Relaxed surfaces of CdSe (P63mc)

Miller indices refer to the conventional cell with roughly a = 4.3 Å, c = 7.1 Å. A slab's termination, or an adsorbate's site, needn't be the most stable one. Unless it was free, the lattice is the bulk crystal's, which may come from another functional.

A (10-10) slab (8 Cd and 8 Se atoms), relaxed in r2SCAN:
16
Lattice="4.3387 0 0 0 7.0827 0 0 0 26.9048" pbc="T T F"
Se 2.169 2.763 6.963
Cd 2.169 0.387 7.836
Cd 0 3.426 8.299
Se 0 6.151 8.488
Se 0 2.593 10.87
Cd 0 7.012 11.028
Cd 2.169 3.453 12.132
Se 2.169 6.117 12.256
Se 2.169 2.576 14.649
Cd 2.169 6.994 14.773
Cd 0 3.471 15.877
Se 0 6.134 16.035
Se 0 2.61 18.417
Cd 0 6.968 18.605
Cd 2.169 3.929 19.069
Se 2.169 6.304 19.941

A (11-20) slab (14 Cd and 14 Se atoms), relaxed in r2SCAN:
28
Lattice="7.0827 0 0 0 7.5149 0 0 0 27.3962" pbc="T T F"
Se 6.228 2.376 7.025
Se 2.687 5.139 7.025
Cd 3.815 2.931 7.714
Cd 0.273 4.583 7.714
Cd 7.011 1.255 9.27
Cd 3.47 6.26 9.27
Se 2.616 1.272 9.364
Se 6.157 6.243 9.364
Se 6.155 2.489 11.5
Se 2.613 5.026 11.5
Cd 3.486 2.509 11.556
Cd 7.027 5.006 11.556
Se 2.593 1.246 13.698
Cd 7.011 1.267 13.698
Cd 3.47 6.248 13.698
Se 6.135 6.269 13.698
Cd 3.486 2.509 15.84
Cd 7.027 5.006 15.84
Se 6.155 2.489 15.897
Se 2.613 5.026 15.897
Se 2.616 1.272 18.032
Se 6.157 6.243 18.032
Cd 7.011 1.255 18.126
Cd 3.47 6.26 18.126
Cd 3.815 2.931 19.682
Cd 0.273 4.583 19.682
Se 6.228 2.376 20.371
Se 2.687 5.139 20.371

A (21-30) slab (16 Cd and 16 Se atoms), relaxed in r2SCAN:
32
Lattice="7.0827 0 0 0 11.4792 0 0 0 24.7947" pbc="T T F"
Se 2.684 9.137 7.016
Se 6.216 6.427 7.568
Cd 0.292 8.708 7.825
Cd 3.797 7.105 8.117
Se 2.688 1.744 8.356
Cd 3.384 10.771 8.97
Se 6.108 10.623 9.133
Cd 0.305 1.417 9.171
Se 2.607 5.719 10.009
Cd 7.005 5.743 9.978
Cd 3.449 3.186 10.395
Se 6.13 3.269 10.509
Se 2.578 9.838 11.38
Cd 6.981 9.812 11.545
Cd 3.452 7.359 11.906
Se 6.13 7.334 11.959
Se 2.589 2.505 12.836
Cd 6.993 2.48 12.888
Cd 3.44 0.027 13.249
Se 6.119 0.001 13.414
Se 2.589 6.571 14.286
Cd 6.991 6.653 14.399
Cd 3.464 4.096 14.817
Se 6.148 4.12 14.785
Cd 3.846 8.423 15.624
Se 2.567 10.695 15.661
Cd 6.926 10.547 15.824
Se 6.23 8.096 16.439
Cd 0.256 2.734 16.677
Cd 3.834 1.132 16.97
Se 2.675 3.412 17.227
Se 6.226 0.702 17.778
